Relaxed crystal structures

Tb5As4S (I4/m), relaxed in r2SCAN:
{"group": "I4/m", "cell": {"a": 9.14, "c": 5.778}, "sites": [["Tb", "2a", 0, 0, 0], ["Tb", "8h", 0.1996, 0.3995, 0], ["As", "8h", 0.0995, 0.7012, 0], ["S", "2b", 0, 0, 0.5]]}

Y5SnTe4 (I4/m), relaxed in r2SCAN:
{"group": "I4/m", "cell": {"a": 9.795, "c": 6.177}, "sites": [["Y", "2a", 0, 0, 0], ["Y", "8h", 0.2104, 0.4012, 0], ["Sn", "2b", 0, 0, 0.5], ["Te", "8h", 0.0966, 0.697, 0]]}

TlY5Te4 (I4/m), relaxed in r2SCAN:
{"group": "I4/m", "cell": {"a": 9.8, "c": 6.172}, "sites": [["Tl", "2a", 0, 0, 0], ["Y", "2b", 0, 0, 0.5], ["Y", "8h", 0.0983, 0.2893, 0], ["Te", "8h", 0.1972, 0.5956, 0]]}

Nd5GeSe4 (I4/m), relaxed in r2SCAN:
{"group": "I4/m", "cell": {"a": 9.501, "c": 5.998}, "sites": [["Nd", "2a", 0, 0, 0], ["Nd", "8h", 0.2079, 0.4028, 0], ["Ge", "2b", 0, 0, 0.5], ["Se", "8h", 0.0988, 0.6986, 0]]}

Y5BSe4 (I4/m), relaxed in r2SCAN:
{"group": "I4/m", "cell": {"a": 9.043, "c": 5.69}, "sites": [["Y", "2a", 0, 0, 0], ["Y", "8h", 0.2303, 0.4085, 0], ["B", "2b", 0, 0, 0.5], ["Se", "8h", 0.0933, 0.6956, 0]]}

La5AlTe4 (I4/m), relaxed in r2SCAN:
{"group": "I4/m", "cell": {"a": 10.285, "c": 6.487}, "sites": [["La", "2a", 0, 0, 0], ["La", "8h", 0.2107, 0.4028, 0], ["Al", "2b", 0, 0, 0.5], ["Te", "8h", 0.0966, 0.6974, 0]]}

Y5ZnTe4 (I4/m), relaxed in r2SCAN:
{"group": "I4/m", "cell": {"a": 9.704, "c": 6.119}, "sites": [["Y", "2a", 0, 0, 0], ["Y", "8h", 0.2242, 0.405, 0], ["Zn", "2b", 0, 0, 0.5], ["Te", "8h", 0.0916, 0.6944, 0]]}

TlBa5I4 (I4/m), relaxed in r2SCAN:
{"group": "I4/m", "cell": {"a": 11.287, "c": 7.061}, "sites": [["Tl", "2a", 0, 0, 0], ["Ba", "2b", 0, 0, 0.5], ["Ba", "8h", 0.0993, 0.2819, 0], ["I", "8h", 0.1905, 0.5925, 0]]}
